Relaxed surfaces of ClCd7Se2Zn2S6OH (P21/m)

Miller indices refer to the conventional cell with roughly a = 4.1 Å, b = 4.1 Å, c = 53.9 Å, beta = 91.8°. A slab's termination, or an adsorbate's site, needn't be the most stable one. Unless it was free, the lattice is the bulk crystal's, which may come from another functional.

A (001) slab (14 Cd, 2 Cl, 2 H, 2 O, 12 S, 4 Se and 4 Zn atoms), relaxed in r2SCAN+D3(BJ):
40
Lattice="4.1174 0 0 0 4.1131 0 0 0 66.3388" pbc="T T F"
Cl 1.028 1.028 7.164
Cd 3.087 1.028 8.593
Se 3.087 3.085 10.208
Zn 1.029 3.085 11.547
S 1.029 1.028 12.741
Cd 3.088 1.028 14.219
S 3.088 3.085 15.692
Cd 1.03 3.085 17.164
S 1.03 1.028 18.637
Cd 3.089 1.028 20.109
S 3.089 3.085 21.582
Cd 1.03 3.085 23.054
S 1.032 1.028 24.527
Cd 3.091 1.028 25.998
S 3.077 3.085 27.473
Cd 1.007 3.085 28.946
Se 1.12 1.028 30.57
Zn 3.249 1.028 31.938
H 1.868 3.085 32.245
O 2.817 3.085 32.421
O 3.734 1.028 33.918
H 0.566 1.028 34.094
Zn 3.302 3.085 34.401
Se 1.314 3.085 35.769
Cd 1.427 1.028 37.393
S 3.474 1.028 38.866
Cd 3.46 3.085 40.341
S 1.402 3.085 41.812
Cd 1.404 1.028 43.285
S 3.462 1.028 44.756
Cd 3.462 3.085 46.23
S 1.404 3.085 47.701
Cd 1.404 1.028 49.175
S 3.463 1.028 50.647
Cd 3.463 3.085 52.12
S 1.405 3.085 53.597
Zn 1.405 1.028 54.792
Se 3.464 1.028 56.13
Cd 3.464 3.085 57.746
Cl 1.406 3.085 59.175

A (001) slab (28 Cd, 4 Cl, 4 H, 4 O, 24 S, 8 Se and 8 Zn atoms), relaxed in r2SCAN+D3(BJ) with the first 44 atoms held:
80
Lattice="4.1174 0 0 0 4.1131 0 0 0 120.2604" pbc="T T F"
H 1.863 3.085 32.25
O 2.812 3.085 32.425
O 3.739 1.028 33.914
H 0.571 1.028 34.089
Zn 3.305 3.085 34.402
Se 1.316 3.085 35.771
Cd 1.429 1.028 37.395
S 3.476 1.028 38.868
Cd 3.461 3.085 40.343
S 1.404 3.085 41.814
Cd 1.405 1.028 43.288
S 3.463 1.028 44.76
Cd 3.463 3.085 46.234
S 1.405 3.085 47.705
Cd 1.404 1.028 49.179
S 3.463 1.028 50.65
Cd 3.463 3.085 52.124
S 1.404 3.085 53.601
Zn 1.404 1.028 54.796
Se 3.463 1.028 56.133
Cd 3.463 3.085 57.746
Cl 1.404 3.085 59.149
Cl 3.463 1.028 61.112
Cd 1.404 1.028 62.514
Se 1.404 3.085 64.127
Zn 3.463 3.085 65.464
S 3.463 1.028 66.66
Cd 1.404 1.028 68.137
S 1.404 3.085 69.61
Cd 3.463 3.085 71.082
S 3.463 1.028 72.555
Cd 1.404 1.028 74.027
S 1.404 3.085 75.501
Cd 3.463 3.085 76.972
S 3.464 1.028 78.446
Cd 1.406 1.028 79.917
S 1.392 3.085 81.392
Cd 3.439 3.085 82.866
Se 3.552 1.028 84.489
Zn 1.563 1.028 85.859
H 0.179 3.085 86.171
O 1.128 3.085 86.346
O 2.056 1.028 87.836
H 3.005 1.028 88.011
Cl 1.028 1.028 7.164
Cd 3.087 1.028 8.593
Se 3.087 3.085 10.208
Zn 1.029 3.085 11.547
S 1.029 1.028 12.741
Cd 3.088 1.028 14.219
S 3.088 3.085 15.692
Cd 1.03 3.085 17.164
S 1.03 1.028 18.637
Cd 3.089 1.028 20.109
S 3.089 3.085 21.582
Cd 1.03 3.085 23.054
S 1.032 1.028 24.527
Cd 3.091 1.028 25.998
S 3.077 3.085 27.473
Cd 1.007 3.085 28.946
Se 1.12 1.028 30.57
Zn 3.249 1.028 31.938
Zn 1.618 3.085 88.323
Se 3.747 3.085 89.691
Cd 3.861 1.028 91.314
S 1.791 1.028 92.787
Cd 1.776 3.085 94.262
S 3.836 3.085 95.733
Cd 3.838 1.028 97.207
S 1.779 1.028 98.678
Cd 1.779 3.085 100.152
S 3.837 3.085 101.623
Cd 3.838 1.028 103.097
S 1.779 1.028 104.568
Cd 1.78 3.085 106.042
S 3.839 3.085 107.519
Zn 3.839 1.028 108.714
Se 1.78 1.028 110.052
Cd 1.781 3.085 111.668
Cl 3.839 3.085 113.097
